Relaxed structures from a DFT study of the N-terminated rock-salt TaN(111) / fcc Al(111) junction

They can include metastable forms and reference structures, such as a clean host or a free molecule. Learned potentials proposed many of the starting structures, and made any amorphous part.

The stack (77 Al, 52 N and 52 Ta atoms), relaxed in r2SCAN under constraints:
181
Lattice="11.2539 0 0 -5.627 9.7462 0 0 0 34" pbc="T T F"
Ta 1.731 0.5 6.5
Ta 9.955 1.25 6.5
Ta 6.925 1.999 6.5
Ta 3.896 2.749 6.5
Ta 0.866 3.499 6.5
Ta -2.164 4.248 6.5
Ta 6.06 4.998 6.5
Ta 3.03 5.748 6.5
Ta 0 6.497 6.5
Ta -3.03 7.247 6.5
Ta 5.194 7.997 6.5
Ta 2.164 8.747 6.5
Ta -0.866 9.496 6.5
N 6.493 0.25 7.762
N 3.463 1 7.762
N 0.433 1.749 7.762
N 8.657 2.499 7.762
N 5.627 3.249 7.762
N 2.597 3.998 7.762
N -0.433 4.748 7.762
N 7.791 5.498 7.762
N 4.761 6.248 7.762
N 1.731 6.997 7.762
N -1.299 7.747 7.762
N -4.328 8.497 7.762
N 3.896 9.246 7.762
Ta 0 0 9.024
Ta 8.224 0.75 9.024
Ta 5.194 1.499 9.024
Ta 2.164 2.249 9.024
Ta -0.866 2.999 9.024
Ta 7.358 3.749 9.024
Ta 4.328 4.498 9.024
Ta 1.299 5.248 9.024
Ta -1.731 5.998 9.024
Ta 6.493 6.747 9.024
Ta 3.463 7.497 9.024
Ta 0.433 8.247 9.024
Ta -2.597 8.996 9.024
N 9.954 1.141 10.249
N 0.884 3.439 10.166
N 5.982 4.935 10.241
N 1.789 0.565 10.325
N 6.979 2.148 10.315
N 3.876 2.788 10.304
N -2.145 4.279 10.303
N 3.154 5.758 10.292
N -0.149 6.56 10.271
N -2.882 7.313 10.29
N 5.068 7.996 10.263
N 2.284 8.722 10.309
N -0.984 9.438 10.282
Ta 6.487 0.287 11.3
Ta 7.692 5.598 11.435
Ta 1.655 6.909 11.442
Ta -4.386 8.428 11.415
Ta -0.261 4.741 11.517
Ta 0.352 1.846 11.582
Ta 8.85 2.48 11.618
Ta 2.429 4.084 11.58
Ta 3.623 1.075 11.712
Ta 5.616 3.351 11.729
Ta 4.95 6.264 11.664
Ta -1.263 7.787 11.815
Ta 3.96 9.27 11.759
N -1.754 5.903 12.691
N 3.427 7.401 12.68
N 0.214 0.062 12.799
N 8.133 0.808 12.782
N 5.49 1.518 12.825
N 2.164 2.243 12.787
N 7.475 3.76 12.787
N 4.143 4.638 12.787
N 0.586 8.318 12.797
N -2.707 9.032 12.77
N -0.825 3.181 12.89
N 1.285 5.397 12.941
N 6.712 6.852 12.927
Ta 10.024 1.3 13.949
Ta 4.023 2.819 13.953
Ta 0.962 3.534 14.049
Ta 6.045 5.009 13.958
Ta 5.173 8.067 13.975
Ta 2.372 8.78 14.017
Ta -0.867 9.609 13.964
Ta -0.125 6.571 14.111
Ta 1.861 0.489 14.193
Ta -2.131 4.443 14.162
Ta 3.091 5.935 14.186
Ta -2.786 7.318 14.158
Ta 6.99 1.908 14.288
N 2.652 4.067 15.132
N 6.574 0.237 15.216
N 3.546 1.097 15.205
N 0.539 1.799 15.159
N 8.722 2.559 15.164
N 5.737 3.281 15.177
N -0.392 4.771 15.238
N 7.803 5.537 15.196
N 4.812 6.295 15.173
N -4.275 8.591 15.192
N 3.973 9.327 15.207
N 1.707 7.137 15.322
N -1.07 7.964 15.434
Al 0.598 8.599 16.438
Al 3.9 1.247 17.039
Al 0.452 1.861 17.028
Al 8.841 2.412 17.038
Al 5.835 3.478 17.046
Al 2.898 3.851 16.988
Al 7.66 5.786 17.044
Al 4.827 6.212 17.048
Al -4.609 8.52 17.042
Al -0.498 4.618 17.096
Al 1.906 6.364 17.088
Al 4.099 9.384 17.051
Al -1.952 8.099 17.153
Al 5.978 0.433 18.921
Al 1.848 2.783 19.229
Al 7.42 2.881 19.22
Al -2.238 5.264 19.247
Al 1.877 7.899 19.177
Al 0.433 0.377 19.293
Al 8.807 0.552 19.291
Al 4.594 2.812 19.312
Al -0.901 2.885 19.317
Al 3.314 5.33 19.277
Al 6.093 5.256 19.289
Al 4.693 7.767 19.256
Al 3.195 0.294 19.354
Al 0.571 5.349 19.363
Al -3.723 7.631 19.4
Al -0.854 7.689 19.443
Al 0.471 2.028 21.618
Al 3.262 2.023 21.616
Al 6.09 2.016 21.555
Al 8.893 2.048 21.618
Al -0.925 4.469 21.625
Al 1.896 4.466 21.61
Al 4.685 4.467 21.614
Al 7.508 4.458 21.594
Al -2.323 6.877 21.645
Al 0.518 6.921 21.643
Al 3.287 6.944 21.574
Al 6.081 6.896 21.622
Al -3.759 9.328 21.642
Al -0.912 9.367 21.597
Al 1.858 9.367 21.578
Al 4.674 9.354 21.611
Al 1.882 1.217 23.899
Al 4.695 1.217 23.899
Al 7.509 1.217 23.899
Al 10.322 1.217 23.899
Al 0.475 3.654 23.899
Al 3.289 3.654 23.899
Al 6.102 3.654 23.899
Al 8.916 3.654 23.899
Al -0.931 6.09 23.899
Al 1.882 6.09 23.899
Al 4.695 6.09 23.899
Al 7.509 6.09 23.899
Al -2.338 8.527 23.899
Al 0.475 8.527 23.899
Al 3.289 8.527 23.899
Al 6.102 8.527 23.899
Al 0.475 0.405 26.212
Al 3.289 0.405 26.212
Al 6.102 0.405 26.212
Al 8.916 0.405 26.212
Al -0.931 2.842 26.212
Al 1.882 2.842 26.212
Al 4.695 2.842 26.212
Al 7.509 2.842 26.212
Al -2.338 5.278 26.212
Al 0.475 5.278 26.212
Al 3.289 5.278 26.212
Al 6.102 5.278 26.212
Al -3.745 7.715 26.212
Al -0.931 7.715 26.212
Al 1.882 7.715 26.212
Al 4.695 7.715 26.212

The stack (78 Al, 52 N and 52 Ta atoms), relaxed in r2SCAN under constraints:
182
Lattice="11.2539 0 0 -5.627 9.7462 0 0 0 34" pbc="T T F"
Ta 1.731 0.5 6.5
Ta 9.955 1.25 6.5
Ta 6.925 1.999 6.5
Ta 3.896 2.749 6.5
Ta 0.866 3.499 6.5
Ta -2.164 4.248 6.5
Ta 6.06 4.998 6.5
Ta 3.03 5.748 6.5
Ta 0 6.497 6.5
Ta -3.03 7.247 6.5
Ta 5.194 7.997 6.5
Ta 2.164 8.747 6.5
Ta -0.866 9.496 6.5
N 6.493 0.25 7.762
N 3.463 1 7.762
N 0.433 1.749 7.762
N 8.657 2.499 7.762
N 5.627 3.249 7.762
N 2.597 3.998 7.762
N -0.433 4.748 7.762
N 7.791 5.498 7.762
N 4.761 6.248 7.762
N 1.731 6.997 7.762
N -1.299 7.747 7.762
N -4.328 8.497 7.762
N 3.896 9.246 7.762
Ta 0 0 9.024
Ta 8.224 0.75 9.024
Ta 5.194 1.499 9.024
Ta 2.164 2.249 9.024
Ta -0.866 2.999 9.024
Ta 7.358 3.749 9.024
Ta 4.328 4.498 9.024
Ta 1.299 5.248 9.024
Ta -1.731 5.998 9.024
Ta 6.493 6.747 9.024
Ta 3.463 7.497 9.024
Ta 0.433 8.247 9.024
Ta -2.597 8.996 9.024
N 0.766 3.629 10.229
N 2.168 8.598 10.242
N 1.772 0.399 10.314
N 10.033 1.201 10.292
N 6.812 2.095 10.263
N 4.02 2.76 10.255
N -2.117 4.209 10.312
N 6.025 4.794 10.29
N 2.966 5.712 10.323
N 0.002 6.502 10.297
N -3.002 7.394 10.267
N 5.202 8.125 10.297
N -0.889 9.474 10.317
Ta 6.643 0.266 11.445
Ta 0.564 1.838 11.43
Ta 7.741 5.579 11.358
Ta 4.862 6.257 11.368
Ta 8.616 2.325 11.482
Ta 2.551 3.801 11.491
Ta 3.456 1.14 11.625
Ta 3.749 9.241 11.636
Ta -0.379 4.76 11.729
Ta 1.689 7.016 11.738
Ta -1.331 7.633 11.711
Ta 5.613 3.186 11.8
Ta -4.352 8.418 11.764
N -0.038 0.11 12.638
N 7.478 3.771 12.683
N 5.24 1.306 12.825
N -0.948 2.933 12.782
N 4.236 4.543 12.773
N 1.503 5.203 12.801
N -1.89 5.796 12.816
N 3.563 7.38 12.78
N 0.339 8.37 12.795
N -2.554 9.072 12.788
N 8.148 0.794 12.935
N 2.056 2.143 12.936
N 6.436 6.578 12.868
Ta -0.021 6.423 13.946
Ta 3.862 2.689 13.998
Ta 0.809 3.557 14.016
Ta 6.05 4.785 14.033
Ta -2.992 7.231 13.966
Ta 5.183 8.103 14.017
Ta 2.115 8.656 13.991
Ta 1.596 0.296 14.12
Ta 10.025 1.114 14.091
Ta 6.811 2.092 14.115
Ta -2.38 4.199 14.217
Ta 3.044 5.762 14.198
Ta -0.913 9.424 14.224
N 2.557 3.989 15.149
N -0.501 4.666 15.139
N 6.421 0.204 15.203
N 3.432 0.937 15.192
N 0.402 1.727 15.168
N 8.642 2.412 15.189
N 1.689 6.957 15.184
N -1.323 7.674 15.213
N 3.833 9.208 15.203
N 5.473 3.192 15.317
N 7.673 5.475 15.333
N 4.792 6.279 15.278
N -4.338 8.31 15.369
Al 6.438 6.665 16.317
Al 3.554 1.356 17.034
Al 0.608 1.796 17.03
Al 2.432 4.03 17.039
Al -0.45 4.533 17.025
Al 1.366 6.939 17.043
Al -1.44 7.236 17.047
Al 6.512 0.162 17.06
Al 8.856 2.193 17.051
Al 5.29 3.65 17.116
Al 3.998 6.33 17.138
Al -3.767 8.964 17.15
Al 3.704 9.226 17.064
Al 8.045 4.777 17.199
Al 10.636 0.907 19.23
Al 5.123 0.995 19.229
Al 7.914 0.938 19.324
Al 0.861 3.408 19.288
Al 0.847 8.295 19.32
Al 2.19 0.957 19.357
Al 3.702 3.331 19.362
Al 6.63 3.386 19.354
Al -1.891 3.463 19.384
Al 5.183 5.744 19.394
Al 2.302 5.774 19.352
Al -0.507 5.909 19.369
Al 3.679 8.149 19.437
Al 6.412 8.213 19.39
Al -1.982 8.371 19.36
Al -3.316 5.941 19.489
Al -0.514 2.58 21.64
Al 9.326 0.147 21.665
Al 0.85 0.153 21.652
Al 3.706 0.177 21.652
Al 6.506 0.157 21.653
Al 2.281 2.585 21.661
Al 5.122 2.575 21.652
Al 7.934 2.582 21.668
Al -1.907 5.047 21.691
Al 0.893 5.024 21.662
Al 3.71 5.005 21.666
Al 6.53 5.01 21.703
Al 5.106 7.435 21.703
Al -3.341 7.501 21.706
Al -0.523 7.488 21.673
Al 2.278 7.451 21.683
Al 0.89 1.777 23.954
Al 3.703 1.777 23.954
Al 6.517 1.777 23.954
Al 9.33 1.777 23.954
Al -0.517 4.213 23.954
Al 2.296 4.213 23.954
Al 5.11 4.213 23.954
Al 7.923 4.213 23.954
Al -1.924 6.65 23.954
Al 0.89 6.65 23.954
Al 3.703 6.65 23.954
Al 6.517 6.65 23.954
Al -3.331 9.086 23.954
Al -0.517 9.086 23.954
Al 2.296 9.086 23.954
Al 5.11 9.086 23.954
Al -0.517 0.964 26.267
Al 2.296 0.964 26.267
Al 5.11 0.964 26.267
Al 7.923 0.964 26.267
Al -1.924 3.401 26.267
Al 0.89 3.401 26.267
Al 3.703 3.401 26.267
Al 6.517 3.401 26.267
Al -3.331 5.837 26.267
Al -0.517 5.837 26.267
Al 2.296 5.837 26.267
Al 5.11 5.837 26.267
Al -4.737 8.274 26.267
Al -1.924 8.274 26.267
Al 0.89 8.274 26.267
Al 3.703 8.274 26.267

The stack (74 Al, 52 N and 52 Ta atoms), relaxed in r2SCAN under constraints:
178
Lattice="11.2539 0 0 -5.627 9.7462 0 0 0 34" pbc="T T F"
Ta 1.731 0.5 6.5
Ta 9.955 1.25 6.5
Ta 6.925 1.999 6.5
Ta 3.896 2.749 6.5
Ta 0.866 3.499 6.5
Ta -2.164 4.248 6.5
Ta 6.06 4.998 6.5
Ta 3.03 5.748 6.5
Ta 0 6.497 6.5
Ta -3.03 7.247 6.5
Ta 5.194 7.997 6.5
Ta 2.164 8.747 6.5
Ta -0.866 9.496 6.5
N 6.493 0.25 7.762
N 3.463 1 7.762
N 0.433 1.749 7.762
N 8.657 2.499 7.762
N 5.627 3.249 7.762
N 2.597 3.998 7.762
N -0.433 4.748 7.762
N 7.791 5.498 7.762
N 4.761 6.248 7.762
N 1.731 6.997 7.762
N -1.299 7.747 7.762
N -4.328 8.497 7.762
N 3.896 9.246 7.762
Ta 0 0 9.024
Ta 8.224 0.75 9.024
Ta 5.194 1.499 9.024
Ta 2.164 2.249 9.024
Ta -0.866 2.999 9.024
Ta 7.358 3.749 9.024
Ta 4.328 4.498 9.024
Ta 1.299 5.248 9.024
Ta -1.731 5.998 9.024
Ta 6.493 6.747 9.024
Ta 3.463 7.497 9.024
Ta 0.433 8.247 9.024
Ta -2.597 8.996 9.024
N 6.147 4.95 10.235
N 1.785 0.506 10.298
N 9.86 1.073 10.284
N 6.859 2.015 10.309
N 3.949 2.629 10.28
N 0.894 3.62 10.301
N -2.104 4.367 10.252
N 2.941 5.852 10.27
N 0.078 6.368 10.302
N -3.113 7.261 10.326
N 5.199 7.993 10.312
N 2.273 8.684 10.265
N -1.016 9.637 10.271
Ta -1.182 7.767 11.339
Ta 6.464 0.099 11.395
Ta 0.311 1.834 11.38
Ta 8.713 2.554 11.43
Ta 2.762 4.022 11.442
Ta 4.763 6.093 11.478
Ta 5.578 3.316 11.682
Ta -0.449 4.713 11.745
Ta 7.79 5.388 11.664
Ta 1.695 7.074 11.711
Ta -4.404 8.609 11.704
Ta 3.872 9.145 11.745
Ta 3.434 1.017 11.801
N 5.339 1.436 12.745
N -1.79 6.163 12.74
N 8.177 0.795 12.751
N 2.035 2.345 12.752
N 7.342 3.538 12.82
N 1.444 5.255 12.789
N 6.489 6.75 12.756
N 3.466 7.228 12.835
N -2.495 8.902 12.769
N 11.126 0.211 12.867
N -0.957 2.79 12.909
N 4.161 4.589 12.95
N 0.275 8.361 12.859
Ta -2.234 4.297 13.929
Ta 6.047 4.985 13.948
Ta 2.204 8.716 13.889
Ta 1.692 0.419 13.978
Ta 3.938 2.706 13.986
Ta 0.756 3.624 14.002
Ta -0.034 6.477 13.959
Ta 5.098 8.009 13.958
Ta -3.034 7.346 14.114
Ta 6.815 1.846 14.215
Ta -1.047 9.692 14.197
Ta 10.101 1.311 14.431
Ta 2.835 5.689 14.43
N 7.754 5.547 15.086
N 4.696 6.193 15.146
N 6.465 0.129 15.222
N 8.625 2.489 15.187
N 5.649 3.241 15.162
N -0.514 4.793 15.167
N 1.634 7.103 15.249
N -1.362 7.806 15.193
N -4.406 8.485 15.16
N 3.867 9.239 15.182
N 3.274 1.117 15.274
N 0.52 1.816 15.282
N 2.499 3.901 15.271
Al 2.123 2.281 16.308
Al 1.014 8.444 16.532
Al 8.689 2.879 17.023
Al 5.93 3.359 16.991
Al -0.715 5.16 16.965
Al 7.758 5.561 16.973
Al 4.992 6.033 16.987
Al -1.733 7.79 17.029
Al -4.578 8.237 17.001
Al 3.844 8.82 17
Al 0.956 1.605 18.942
Al 3.71 1.701 18.94
Al 6.522 1.638 18.992
Al 2.187 4.052 19.044
Al 0.765 6.418 18.954
Al 2.191 8.897 19.031
Al -0.501 8.981 19.024
Al 9.337 1.453 19.102
Al 3.572 6.554 19.13
Al -3.231 8.966 19.127
Al -0.62 3.859 19.182
Al 4.93 4.182 19.219
Al 5.205 8.941 19.224
Al 7.771 4.059 19.315
Al -1.972 6.379 19.301
Al 6.5 6.528 19.296
Al 2.246 2.421 21.375
Al 5.047 2.412 21.415
Al 0.831 4.857 21.422
Al 0.837 9.729 21.45
Al 0.883 0.02 21.477
Al 3.682 0.003 21.455
Al -0.56 2.395 21.484
Al 7.853 2.384 21.454
Al -1.976 4.819 21.537
Al 3.602 4.869 21.492
Al 6.423 4.861 21.546
Al -3.355 7.326 21.52
Al -0.536 7.295 21.454
Al 2.227 7.306 21.457
Al 5.045 7.313 21.504
Al 3.639 9.722 21.464
Al 2.239 0.804 23.772
Al 5.053 0.804 23.772
Al 7.866 0.804 23.772
Al 10.679 0.804 23.772
Al 0.832 3.24 23.772
Al 3.646 3.24 23.772
Al 6.459 3.24 23.772
Al 9.273 3.24 23.772
Al -0.574 5.677 23.772
Al 2.239 5.677 23.772
Al 5.053 5.677 23.772
Al 7.866 5.677 23.772
Al -1.981 8.114 23.772
Al 0.832 8.114 23.772
Al 3.646 8.114 23.772
Al 6.459 8.114 23.772
Al 0.832 1.616 26.085
Al 3.646 1.616 26.085
Al 6.459 1.616 26.085
Al 9.273 1.616 26.085
Al -0.574 4.053 26.085
Al 2.239 4.053 26.085
Al 5.053 4.053 26.085
Al 7.866 4.053 26.085
Al -1.981 6.489 26.085
Al 0.832 6.489 26.085
Al 3.646 6.489 26.085
Al 6.459 6.489 26.085
Al -3.388 8.926 26.085
Al -0.574 8.926 26.085
Al 2.239 8.926 26.085
Al 5.053 8.926 26.085

One of the parted halves (52 N and 52 Ta atoms), relaxed in r2SCAN with the first 39 atoms held:
104
Lattice="11.2539 0 0 -5.627 9.7462 0 0 0 34" pbc="T T F"
Ta 1.731 0.5 6.5
Ta 9.955 1.25 6.5
Ta 6.925 1.999 6.5
Ta 3.896 2.749 6.5
Ta 0.866 3.499 6.5
Ta -2.164 4.248 6.5
Ta 6.06 4.998 6.5
Ta 3.03 5.748 6.5
Ta 0 6.497 6.5
Ta -3.03 7.247 6.5
Ta 5.194 7.997 6.5
Ta 2.164 8.747 6.5
Ta -0.866 9.496 6.5
N 6.493 0.25 7.762
N 3.463 1 7.762
N 0.433 1.749 7.762
N 8.657 2.499 7.762
N 5.627 3.249 7.762
N 2.597 3.998 7.762
N -0.433 4.748 7.762
N 7.791 5.498 7.762
N 4.761 6.248 7.762
N 1.731 6.997 7.762
N -1.299 7.747 7.762
N -4.328 8.497 7.762
N 3.896 9.246 7.762
Ta 0 0 9.024
Ta 8.224 0.75 9.024
Ta 5.194 1.499 9.024
Ta 2.164 2.249 9.024
Ta -0.866 2.999 9.024
Ta 7.358 3.749 9.024
Ta 4.328 4.498 9.024
Ta 1.299 5.248 9.024
Ta -1.731 5.998 9.024
Ta 6.493 6.747 9.024
Ta 3.463 7.497 9.024
Ta 0.433 8.247 9.024
Ta -2.597 8.996 9.024
N 0.85 3.478 10.149
N 5.222 7.995 10.147
N -0.879 9.523 10.15
N 1.732 0.496 10.321
N 10.025 1.276 10.297
N 6.859 1.828 10.276
N 3.89 2.672 10.296
N -1.981 4.278 10.274
N 5.945 5.142 10.273
N 3.159 5.765 10.302
N -0.041 6.364 10.299
N -3.091 7.288 10.298
N 2.073 8.854 10.296
Ta 8.537 2.549 11.407
Ta 5.734 3.334 11.406
Ta 2.567 3.987 11.447
Ta 7.811 5.361 11.41
Ta 1.736 7.005 11.422
Ta -1.277 7.769 11.437
Ta 3.906 9.212 11.44
Ta 6.282 0.178 11.671
Ta 3.608 0.871 11.674
Ta 0.476 1.933 11.665
Ta -0.262 4.598 11.671
Ta 4.807 6.465 11.669
Ta -4.512 8.432 11.667
N 8.143 0.732 12.742
N 4.361 4.573 12.743
N -1.678 5.928 12.741
N -0.026 0.135 12.818
N 5.244 1.718 12.819
N 2.298 2.187 12.824
N -1.077 2.926 12.819
N 7.36 3.744 12.794
N 1.423 5.344 12.828
N 6.659 6.591 12.82
N 3.319 7.555 12.833
N 0.456 8.09 12.833
N -2.707 8.902 12.815
Ta 0.831 3.49 13.942
Ta 5.219 7.962 13.945
Ta -0.847 9.528 13.946
Ta 6.872 1.944 14.224
Ta -2.096 4.22 14.23
Ta 6.046 5.062 14.231
Ta 10.019 1.275 14.259
Ta 3.895 2.669 14.259
Ta 3 5.684 14.31
Ta -0.032 6.545 14.313
Ta -3.088 7.283 14.254
Ta 2.229 8.741 14.317
Ta 1.734 0.499 14.367
N 6.52 0.228 15.072
N 3.455 0.979 15.124
N 0.449 1.743 15.119
N 8.619 2.487 15.058
N 5.643 3.282 15.06
N 2.649 3.978 15.066
N -0.431 4.771 15.07
N 7.819 5.464 15.058
N 4.735 6.23 15.069
N 1.733 6.99 15.134
N -1.335 7.707 15.065
N -4.335 8.508 15.117
N 3.886 9.291 15.07

One of the parted halves (80 Al atoms), relaxed in r2SCAN with the first 32 atoms held:
80
Lattice="11.2539 0 0 -5.627 9.7462 0 0 0 34" pbc="T T F"
Al 0.303 1.51 23.941
Al 3.117 1.51 23.941
Al 5.93 1.51 23.941
Al 8.744 1.51 23.941
Al -1.103 3.946 23.941
Al 1.71 3.946 23.941
Al 4.523 3.946 23.941
Al 7.337 3.946 23.941
Al -2.51 6.383 23.941
Al 0.303 6.383 23.941
Al 3.117 6.383 23.941
Al 5.93 6.383 23.941
Al -3.917 8.819 23.941
Al -1.103 8.819 23.941
Al 1.71 8.819 23.941
Al 4.523 8.819 23.941
Al 1.71 0.697 26.254
Al 4.523 0.697 26.254
Al 7.337 0.697 26.254
Al 10.15 0.697 26.254
Al 0.303 3.134 26.254
Al 3.117 3.134 26.254
Al 5.93 3.134 26.254
Al 8.744 3.134 26.254
Al -1.103 5.57 26.254
Al 1.71 5.57 26.254
Al 4.523 5.57 26.254
Al 7.337 5.57 26.254
Al -2.51 8.007 26.254
Al 0.303 8.007 26.254
Al 3.117 8.007 26.254
Al 5.93 8.007 26.254
Al 0.274 1.463 16.931
Al 3.087 1.463 16.93
Al 5.9 1.463 16.931
Al 8.714 1.464 16.931
Al -1.133 3.9 16.931
Al 1.681 3.899 16.932
Al 4.494 3.9 16.931
Al 7.307 3.901 16.931
Al -2.54 6.337 16.931
Al 0.274 6.336 16.931
Al 3.087 6.337 16.931
Al 5.901 6.337 16.931
Al -3.947 8.773 16.931
Al -1.132 8.773 16.932
Al 1.679 8.773 16.93
Al 4.493 8.774 16.93
Al 1.685 0.662 19.281
Al 4.498 0.662 19.282
Al 7.312 0.662 19.281
Al 10.125 0.661 19.282
Al 0.278 3.097 19.282
Al 3.092 3.098 19.281
Al 5.905 3.098 19.282
Al 8.719 3.098 19.282
Al -1.128 5.534 19.282
Al 1.685 5.534 19.282
Al 4.499 5.535 19.282
Al 7.312 5.534 19.281
Al -2.535 7.971 19.281
Al 0.278 7.971 19.282
Al 3.091 7.971 19.281
Al 5.906 7.971 19.281
Al -1.116 2.303 21.613
Al 1.697 2.304 21.612
Al 4.51 2.304 21.613
Al 7.324 2.304 21.613
Al -2.523 4.74 21.613
Al 0.29 4.74 21.613
Al 3.104 4.74 21.613
Al 5.918 4.741 21.613
Al -3.93 7.177 21.613
Al -1.117 7.177 21.612
Al 1.697 7.177 21.613
Al 4.51 7.177 21.613
Al -5.337 9.613 21.613
Al -2.523 9.614 21.613
Al 0.29 9.614 21.612
Al 3.104 9.613 21.613
